Relaxed structures from a DFT study of Pt(MeCp)Me3 adsorbed on bare α-Al2O3(0001)

They can include metastable forms and reference structures, such as a clean host or a free molecule. Learned potentials proposed many of the starting structures, and made any amorphous part.

A slab (Al56C9H16O84Pt), relaxed in r2SCAN+rVV10 with the first 35 atoms held:
166
Lattice="12.5758 0 0 -6.2879 10.891 0 0 0 28" pbc="T T F"
Al 0.001 0 5
Al 8.085 1.556 5
Al 3.594 3.112 5
Al -0.897 4.668 5
Al 7.187 6.224 5
Al 2.696 7.78 5
Al -1.796 9.335 5
O 11.002 0.59 5.137
O 1.299 1.069 5.137
O 3.871 1.453 5.137
O 6.511 2.146 5.137
O 9.383 2.625 5.137
O -0.621 3.009 5.137
O 2.019 3.702 5.137
O 4.892 4.181 5.137
O 7.464 4.565 5.137
O -2.472 5.258 5.137
O 0.401 5.737 5.137
O 2.972 6.121 5.137
O 5.612 6.814 5.137
O -4.091 7.293 5.137
O -1.519 7.677 5.137
O 1.121 8.369 5.137
O 3.994 8.848 5.137
O 6.565 9.233 5.137
O -3.37 9.925 5.137
O -0.498 10.404 5.137
O 2.074 10.789 5.137
Al 5.391 1.038 6.002
Al 0.899 2.594 6.002
Al 8.984 4.149 6.002
Al 4.492 5.705 6.002
Al 0.001 7.261 6.002
Al -4.49 8.817 6.002
Al 3.594 10.373 6.002
Al 2.695 0.521 6.284
Al 10.782 2.075 6.284
Al 6.289 3.631 6.284
Al 1.796 5.185 6.284
Al -2.694 6.742 6.284
Al 5.391 8.299 6.284
Al 0.899 9.854 6.284
O 4.277 0.06 7.284
O 6.792 0.561 7.284
O 9.593 0.934 7.283
O -0.217 1.618 7.278
O 2.303 2.115 7.277
O 5.102 2.491 7.283
O 7.868 3.173 7.284
O 10.379 3.674 7.277
O 0.611 4.048 7.278
O 3.384 4.734 7.276
O 5.895 5.23 7.282
O 8.695 5.603 7.283
O -1.113 6.285 7.283
O 1.404 6.786 7.284
O 4.205 7.159 7.284
O 6.972 7.839 7.283
O -3.087 8.339 7.284
O -0.287 8.714 7.284
O 2.48 9.397 7.284
O 4.997 9.896 7.283
O -4.777 10.262 7.277
Al 0.007 0.004 8.174
Al 8.086 1.557 8.179
Al 3.588 3.116 8.174
Al -0.898 4.661 8.176
Al 7.187 6.222 8.179
Al 2.697 7.78 8.179
Al -1.796 9.335 8.18
Al 5.387 1.04 8.577
Al 0.899 2.593 8.609
Al 8.985 4.149 8.581
Al 4.492 5.705 8.576
Al 0.002 7.257 8.578
Al -4.491 8.817 8.576
Al 3.598 10.375 8.58
O 2.21 3.6 9.449
O 8.377 0.104 9.482
O 11.174 0.475 9.479
O 1.113 0.955 9.451
O 3.886 1.659 9.48
O 6.679 2.03 9.484
O 9.199 2.536 9.486
O -0.626 3.227 9.456
O 4.71 4.097 9.485
O 7.478 4.772 9.481
O -2.304 5.142 9.484
O 0.218 5.647 9.481
O 2.989 6.326 9.485
O 5.781 6.697 9.485
O 8.301 7.205 9.486
O -1.501 7.881 9.484
O 1.291 8.252 9.485
O 3.809 8.76 9.483
O 6.583 9.432 9.485
O -3.202 9.808 9.487
O -0.685 10.317 9.485
Al 2.677 0.539 10.479
Al 10.804 2.08 10.481
Al 6.284 3.63 10.479
Al 1.79 5.162 10.47
Al -2.687 6.734 10.48
Al 5.393 8.305 10.48
Al 0.9 9.856 10.48
Al 0.008 0.025 10.755
Al 8.094 1.558 10.762
Al 3.569 3.109 10.756
Al -0.88 4.647 10.76
Al 7.189 6.221 10.762
Al 2.694 7.775 10.761
Al -1.8 9.341 10.763
O 6.968 0.45 11.622
O 9.613 1.144 11.627
O -0.377 1.547 11.601
O 2.438 2.015 11.59
O 5.1 2.703 11.623
O 7.683 3.08 11.625
O -2.01 3.558 11.639
O 0.635 4.221 11.604
O 3.191 4.637 11.626
O 6.073 5.112 11.626
O 8.709 5.809 11.625
O -1.292 6.178 11.623
O 1.575 6.662 11.627
O 4.215 7.369 11.625
O 6.784 7.744 11.624
O -2.91 8.223 11.624
O -0.277 8.924 11.623
O 2.296 9.303 11.623
O 5.179 9.794 11.626
O -4.769 10.478 11.629
O -2.204 10.865 11.629
Al 5.389 1.042 11.699
Al 8.987 4.148 11.723
Al 4.496 5.706 11.687
Al -0.002 7.261 11.704
Al -4.489 8.814 11.68
Al 3.598 10.373 11.723
Al 0.899 2.592 12.078
H 1.862 5.321 13.607
H 0.611 0.35 14.166
C 0.779 2.599 14.271
H -0.255 2.931 14.255
C 1.225 1.216 14.362
H 3.241 0.349 14.634
C 2.606 1.221 14.611
C 1.926 3.44 14.578
C 1.919 4.925 14.624
C 3.034 2.584 14.756
H 4.049 2.915 14.921
H 2.828 5.302 15.096
H 1.059 5.298 15.184
Pt 1.511 2.09 16.484
H 11.712 1.107 16.877
C 0.061 1 17.447
H 0.059 4.02 17.465
H -5.932 10.841 17.47
H 1.791 4.408 17.649
H 3.181 0.514 17.687
C 1.035 3.628 17.758
C 2.745 1.466 17.992
H 3.527 2.212 18.129
H -0.102 1.351 18.464
H 0.993 3.312 18.799
H 2.199 1.334 18.924

A slab (Al56C9H16O84Pt), relaxed in r2SCAN+rVV10 with the first 35 atoms held:
166
Lattice="12.5758 0 0 -6.2879 10.891 0 0 0 28" pbc="T T F"
Al 0.001 0 5
Al 8.085 1.556 5
Al 3.594 3.112 5
Al -0.897 4.668 5
Al 7.187 6.224 5
Al 2.696 7.78 5
Al -1.796 9.335 5
O 11.002 0.59 5.137
O 1.299 1.069 5.137
O 3.871 1.453 5.137
O 6.511 2.146 5.137
O 9.383 2.625 5.137
O -0.621 3.009 5.137
O 2.019 3.702 5.137
O 4.892 4.181 5.137
O 7.464 4.565 5.137
O -2.472 5.258 5.137
O 0.401 5.737 5.137
O 2.972 6.121 5.137
O 5.612 6.814 5.137
O -4.091 7.293 5.137
O -1.519 7.677 5.137
O 1.121 8.369 5.137
O 3.994 8.848 5.137
O 6.565 9.233 5.137
O -3.37 9.925 5.137
O -0.498 10.404 5.137
O 2.074 10.789 5.137
Al 5.391 1.038 6.002
Al 0.899 2.594 6.002
Al 8.984 4.149 6.002
Al 4.492 5.705 6.002
Al 0.001 7.261 6.002
Al -4.49 8.817 6.002
Al 3.594 10.373 6.002
Al 2.695 0.518 6.284
Al 10.78 2.074 6.283
Al 6.289 3.631 6.284
Al 1.797 5.187 6.284
Al -2.695 6.744 6.284
Al 5.392 8.299 6.284
Al 0.899 9.854 6.283
O 4.28 0.066 7.279
O 6.79 0.563 7.28
O 9.593 0.935 7.281
O -0.214 1.619 7.279
O 2.302 2.117 7.282
O 5.102 2.494 7.285
O 7.869 3.173 7.282
O 10.386 3.672 7.282
O 0.612 4.046 7.283
O 3.38 4.729 7.284
O 5.895 5.229 7.285
O 8.697 5.597 7.279
O -1.111 6.284 7.283
O 1.405 6.784 7.286
O 4.204 7.154 7.282
O 6.969 7.839 7.281
O -3.088 8.338 7.279
O -0.287 8.714 7.283
O 2.478 9.397 7.281
O 4.99 9.896 7.276
O -4.778 10.27 7.278
Al 8.085 1.554 8.175
Al 3.591 3.112 8.18
Al -0.897 4.666 8.178
Al 7.195 6.225 8.178
Al 2.699 7.783 8.177
Al -1.801 9.338 8.174
Al 6.285 10.887 8.169
Al 5.389 1.038 8.579
Al 0.899 2.589 8.582
Al 8.983 4.149 8.578
Al 4.496 5.707 8.573
Al 0.001 7.262 8.58
Al -4.492 8.818 8.604
Al 3.593 10.374 8.592
O 8.366 0.108 9.472
O 11.178 0.481 9.47
O 1.114 0.975 9.477
O 3.885 1.658 9.486
O 6.678 2.032 9.483
O 9.197 2.535 9.478
O -0.608 3.214 9.48
O 2.191 3.584 9.479
O 4.707 4.098 9.491
O 7.482 4.768 9.486
O -2.304 5.141 9.486
O 0.216 5.645 9.483
O 2.994 6.321 9.491
O 5.78 6.699 9.489
O 8.297 7.184 9.462
O -1.503 7.883 9.478
O 1.295 8.255 9.483
O 3.808 8.749 9.473
O 6.559 9.445 9.456
O -3.182 9.82 9.457
O -0.68 10.32 9.487
Al 2.685 0.497 10.475
Al 10.781 2.065 10.468
Al 6.293 3.634 10.482
Al 1.794 5.182 10.48
Al -2.704 6.756 10.476
Al 5.404 8.312 10.469
Al 0.902 9.857 10.477
Al 6.291 10.875 10.744
Al 8.086 1.552 10.753
Al 3.586 3.1 10.763
Al -0.901 4.667 10.761
Al 7.195 6.248 10.763
Al 2.702 7.789 10.758
Al -1.809 9.333 10.754
O 6.971 0.447 11.632
O 9.605 1.14 11.61
O -0.402 1.509 11.627
O 2.468 1.99 11.627
O 5.113 2.696 11.624
O 7.686 3.076 11.624
O -2.016 3.552 11.623
O 0.619 4.246 11.626
O 3.185 4.626 11.623
O 6.077 5.124 11.624
O 8.706 5.816 11.636
O -1.301 6.193 11.623
O 1.58 6.675 11.622
O 4.224 7.367 11.624
O 6.804 7.775 11.62
O -2.934 8.232 11.597
O -0.279 8.923 11.621
O 2.304 9.31 11.627
O 5.159 9.785 11.625
O -4.771 10.447 11.599
O -2.203 10.853 11.635
Al 5.389 1.033 11.711
Al 8.983 4.152 11.705
Al 4.489 5.696 11.652
Al 0 7.262 11.724
Al 0.894 2.585 11.755
Al 3.593 10.384 11.862
Al -4.477 8.819 12.018
H 4.933 8.078 13.592
H 10.724 0.278 13.813
H 7.959 7.975 13.835
H -3.899 9.713 13.753
H 0.347 0.561 13.855
H 2.874 10.221 13.959
C -4.257 8.873 14.372
C 3.756 10.625 14.484
C 4.97 8.336 14.643
H 1.875 0.733 14.742
C 0.813 0.508 14.841
H -3.378 8.527 14.917
H 9.645 0.493 15.157
C 4.456 9.527 15.216
H 0.355 1.225 15.525
H 5.981 6.569 15.59
Pt 6.762 9.494 15.561
C 5.525 7.541 15.704
H -3.514 10.464 16.489
C 4.727 9.498 16.623
C 5.367 8.251 16.916
C -4.362 9.961 16.953
H 4.429 10.249 17.338
H -4.017 9.037 17.419
H -4.792 10.616 17.711
H 5.697 7.926 17.891

A slab (Al56C9H16O84Pt), relaxed in r2SCAN+rVV10 with the first 35 atoms held:
166
Lattice="12.5758 0 0 -6.2879 10.891 0 0 0 28" pbc="T T F"
Al 0.001 0 5
Al 8.085 1.556 5
Al 3.594 3.112 5
Al -0.897 4.668 5
Al 7.187 6.224 5
Al 2.696 7.78 5
Al -1.796 9.335 5
O 11.002 0.59 5.137
O 1.299 1.069 5.137
O 3.871 1.453 5.137
O 6.511 2.146 5.137
O 9.383 2.625 5.137
O -0.621 3.009 5.137
O 2.019 3.702 5.137
O 4.892 4.181 5.137
O 7.464 4.565 5.137
O -2.472 5.258 5.137
O 0.401 5.737 5.137
O 2.972 6.121 5.137
O 5.612 6.814 5.137
O -4.091 7.293 5.137
O -1.519 7.677 5.137
O 1.121 8.369 5.137
O 3.994 8.848 5.137
O 6.565 9.233 5.137
O -3.37 9.925 5.137
O -0.498 10.404 5.137
O 2.074 10.789 5.137
Al 5.391 1.038 6.002
Al 0.899 2.594 6.002
Al 8.984 4.149 6.002
Al 4.492 5.705 6.002
Al 0.001 7.261 6.002
Al -4.49 8.817 6.002
Al 3.594 10.373 6.002
Al 2.694 0.521 6.284
Al 10.782 2.075 6.284
Al 6.289 3.631 6.283
Al 1.796 5.185 6.284
Al -2.694 6.742 6.284
Al 5.391 8.299 6.284
Al 0.899 9.854 6.284
O 4.278 0.06 7.284
O 6.792 0.561 7.284
O 9.593 0.934 7.283
O -0.216 1.618 7.278
O 2.303 2.115 7.278
O 5.102 2.491 7.283
O 7.867 3.173 7.285
O 10.379 3.674 7.277
O 0.612 4.048 7.277
O 3.383 4.734 7.276
O 5.895 5.23 7.282
O 8.694 5.602 7.282
O -1.113 6.285 7.282
O 1.404 6.786 7.284
O 4.205 7.159 7.284
O 6.971 7.839 7.284
O -3.088 8.338 7.284
O -0.287 8.714 7.285
O 2.48 9.398 7.283
O 4.997 9.896 7.283
O -4.777 10.262 7.277
Al 0.007 0.004 8.175
Al 8.086 1.556 8.18
Al 3.587 3.116 8.173
Al -0.898 4.661 8.174
Al 7.187 6.223 8.179
Al 2.697 7.781 8.18
Al -1.798 9.334 8.18
Al 5.387 1.04 8.574
Al 0.898 2.593 8.609
Al 8.985 4.149 8.58
Al 4.491 5.705 8.576
Al 0.001 7.258 8.579
Al -4.492 8.817 8.579
Al 3.598 10.376 8.581
O 2.211 3.599 9.45
O 8.378 0.104 9.481
O 11.174 0.476 9.48
O 1.114 0.955 9.454
O 3.888 1.657 9.482
O 6.677 2.029 9.486
O 9.198 2.536 9.487
O -0.628 3.226 9.453
O 4.71 4.097 9.484
O 7.477 4.771 9.482
O -2.306 5.142 9.483
O 0.216 5.648 9.478
O 2.99 6.325 9.488
O 5.779 6.696 9.487
O 8.299 7.202 9.483
O -1.504 7.883 9.482
O 1.291 8.252 9.485
O 3.808 8.76 9.482
O 6.582 9.433 9.486
O -3.203 9.808 9.486
O -0.685 10.319 9.487
Al 2.676 0.536 10.481
Al 10.805 2.08 10.481
Al 6.285 3.631 10.476
Al 1.789 5.163 10.476
Al -2.69 6.735 10.479
Al 5.392 8.307 10.48
Al 0.901 9.854 10.48
Al 0.009 0.025 10.758
Al 8.095 1.558 10.763
Al 3.567 3.109 10.753
Al -0.883 4.648 10.755
Al 7.188 6.222 10.763
Al 2.693 7.776 10.763
Al -1.802 9.337 10.763
O 6.97 0.448 11.621
O 9.614 1.145 11.628
O -0.376 1.548 11.602
O 2.442 2.014 11.594
O 5.101 2.699 11.62
O 7.681 3.079 11.626
O -2.01 3.558 11.637
O 0.631 4.221 11.593
O 3.192 4.635 11.629
O 6.069 5.111 11.627
O 8.707 5.808 11.625
O -1.294 6.179 11.621
O 1.576 6.662 11.631
O 4.216 7.373 11.626
O 6.784 7.745 11.625
O -2.914 8.221 11.624
O -0.278 8.921 11.622
O 2.296 9.303 11.624
O 5.178 9.794 11.625
O -4.77 10.48 11.636
O -2.207 10.861 11.627
Al 5.388 1.035 11.671
Al 8.986 4.147 11.72
Al 4.492 5.71 11.68
Al -0.001 7.258 11.713
Al -4.491 8.817 11.701
Al 3.598 10.374 11.727
Al 0.902 2.594 12.069
H 4.928 3.533 13.809
C 0.79 2.684 14.248
H -0.276 2.884 14.199
H 1.726 4.738 14.212
C 1.842 3.681 14.396
H 0.888 0.456 14.52
C 1.4 1.406 14.537
C 3.055 3.021 14.669
C 2.773 1.612 14.768
C 4.398 3.653 14.761
H 3.505 0.835 14.927
H 4.315 4.719 14.981
H 5.005 3.19 15.542
Pt 1.566 2.682 16.486
H -0.261 4.493 16.842
H -0.503 1.383 17.414
C 0.611 4.227 17.443
H 1.283 5.083 17.508
H 0.98 0.427 17.674
C 0.538 1.422 17.742
H 3.639 3.61 17.732
C 2.924 2.833 18.007
H 3.432 1.874 18.11
H 0.285 3.948 18.444
H 0.574 1.759 18.776
H 2.448 3.096 18.95

A slab (Al56C9H16O84Pt), relaxed in r2SCAN+rVV10 with the first 35 atoms held:
166
Lattice="12.5758 0 0 -6.2879 10.891 0 0 0 28" pbc="T T F"
Al 0.001 0 5
Al 8.085 1.556 5
Al 3.594 3.112 5
Al -0.897 4.668 5
Al 7.187 6.224 5
Al 2.696 7.78 5
Al -1.796 9.335 5
O 11.002 0.59 5.137
O 1.299 1.069 5.137
O 3.871 1.453 5.137
O 6.511 2.146 5.137
O 9.383 2.625 5.137
O -0.621 3.009 5.137
O 2.019 3.702 5.137
O 4.892 4.181 5.137
O 7.464 4.565 5.137
O -2.472 5.258 5.137
O 0.401 5.737 5.137
O 2.972 6.121 5.137
O 5.612 6.814 5.137
O -4.091 7.293 5.137
O -1.519 7.677 5.137
O 1.121 8.369 5.137
O 3.994 8.848 5.137
O 6.565 9.233 5.137
O -3.37 9.925 5.137
O -0.498 10.404 5.137
O 2.074 10.789 5.137
Al 5.391 1.038 6.002
Al 0.899 2.594 6.002
Al 8.984 4.149 6.002
Al 4.492 5.705 6.002
Al 0.001 7.261 6.002
Al -4.49 8.817 6.002
Al 3.594 10.373 6.002
Al 2.695 0.522 6.283
Al 10.783 2.075 6.284
Al 6.288 3.631 6.283
Al 1.796 5.185 6.284
Al -2.694 6.741 6.284
Al 5.391 8.298 6.283
Al 0.899 9.854 6.284
O 4.278 0.059 7.285
O 6.793 0.56 7.285
O 9.593 0.933 7.283
O -0.217 1.617 7.277
O 2.304 2.115 7.277
O 5.101 2.489 7.282
O 7.866 3.174 7.284
O 10.378 3.674 7.276
O 0.611 4.048 7.278
O 3.383 4.736 7.275
O 5.895 5.23 7.28
O 8.693 5.604 7.282
O -1.111 6.285 7.284
O 1.402 6.786 7.284
O 4.205 7.161 7.284
O 6.972 7.84 7.282
O -3.087 8.338 7.284
O -0.286 8.714 7.285
O 2.481 9.397 7.284
O 4.997 9.897 7.284
O -4.776 10.262 7.276
Al 0.01 0.004 8.17
Al 8.086 1.558 8.18
Al 3.588 3.12 8.172
Al -0.9 4.66 8.176
Al 7.185 6.223 8.177
Al 2.696 7.779 8.18
Al -1.795 9.332 8.181
Al 5.386 1.039 8.575
Al 0.899 2.596 8.613
Al 8.985 4.15 8.58
Al 4.489 5.705 8.581
Al 0.003 7.254 8.582
Al -4.491 8.818 8.574
Al 3.598 10.377 8.576
O 1.114 0.956 9.447
O 8.382 0.102 9.486
O 11.174 0.479 9.485
O 3.883 1.655 9.486
O 6.674 2.027 9.487
O 9.194 2.532 9.479
O -0.626 3.226 9.451
O 2.211 3.597 9.45
O 4.711 4.089 9.472
O 7.478 4.772 9.482
O -2.303 5.147 9.476
O 0.22 5.64 9.487
O 2.986 6.332 9.481
O 5.782 6.699 9.482
O 8.3 7.208 9.488
O -1.5 7.881 9.483
O 1.291 8.253 9.484
O 3.811 8.768 9.489
O 6.582 9.434 9.481
O -3.201 9.807 9.486
O -0.686 10.32 9.491
Al 2.673 0.543 10.472
Al 10.81 2.085 10.478
Al 6.276 3.631 10.476
Al 1.789 5.156 10.483
Al -2.683 6.731 10.478
Al 5.393 8.308 10.478
Al 0.901 9.852 10.482
Al 0.012 0.038 10.748
Al 8.096 1.56 10.762
Al 3.559 3.107 10.753
Al -0.87 4.639 10.761
Al 7.186 6.223 10.759
Al 2.691 7.769 10.763
Al -1.799 9.34 10.764
O 6.971 0.448 11.621
O 9.619 1.147 11.627
O -0.36 1.557 11.614
O 2.429 2.017 11.611
O 5.092 2.704 11.622
O 7.676 3.079 11.623
O -2.029 3.56 11.602
O 0.635 4.198 11.623
O 3.201 4.646 11.6
O 6.07 5.114 11.625
O 8.706 5.814 11.624
O -1.29 6.171 11.626
O 1.574 6.658 11.631
O 4.216 7.375 11.626
O 6.78 7.745 11.624
O -2.905 8.22 11.625
O -0.277 8.919 11.625
O 2.295 9.298 11.623
O 5.187 9.803 11.629
O -4.764 10.471 11.607
O -2.207 10.868 11.634
Al 5.393 1.044 11.675
Al 8.974 4.153 11.716
Al 4.498 5.714 11.719
Al -0.002 7.256 11.725
Al -4.487 8.806 11.663
Al 3.597 10.372 11.684
Al 0.902 2.588 12.192
H 2.693 0.379 13.536
H -1.293 2.603 13.609
H 6.354 10.728 13.63
H 3.024 3.397 13.683
H 1.785 4.654 13.875
H -0.636 4.219 13.952
C 2.076 0.418 14.422
C -0.804 3.222 14.359
C 2.295 3.827 14.366
C 0.677 0.133 14.47
Pt 0.979 2.331 14.989
H -1.445 3.295 15.238
H 2.809 4.188 15.257
C 0.245 0.287 15.824
C 2.494 0.746 15.75
H 3.497 1.009 16.051
H 0.496 4.725 16.103
H 11.816 0.136 16.191
C 0.693 3.735 16.506
C 1.373 0.633 16.622
H -0.155 3.406 17.107
H 1.6 3.756 17.111
C 1.379 0.846 18.094
H 2.137 1.572 18.388
H 0.41 1.194 18.452
H -4.682 10.798 18.608

The free adsorbate (C9H16Pt), relaxed in r2SCAN+rVV10:
26
C9H16Pt
Pt -0.053 -0.405 0.313
C -0.821 0.082 -1.828
C 0.299 0.934 -1.584
C 0.276 2.424 -1.545
C 1.44 0.107 -1.405
C 1.033 -1.261 -1.561
C -0.355 -1.27 -1.824
H -1.831 0.408 -2.023
H 1.116 2.817 -0.972
H -0.646 2.794 -1.096
H 0.341 2.833 -2.557
H 2.443 0.455 -1.212
H 1.674 -2.125 -1.488
H -0.966 -2.148 -1.973
C -0.513 1.137 1.592
H 0.222 1.932 1.451
H -0.496 0.823 2.635
H -1.509 1.513 1.351
C 1.164 -1.076 1.835
H 1.96 -0.351 2.007
H 1.599 -2.032 1.538
H 0.606 -1.216 2.76
C -1.542 -1.45 1.275
H -1.285 -2.511 1.291
H -1.68 -1.103 2.298
H -2.473 -1.309 0.723
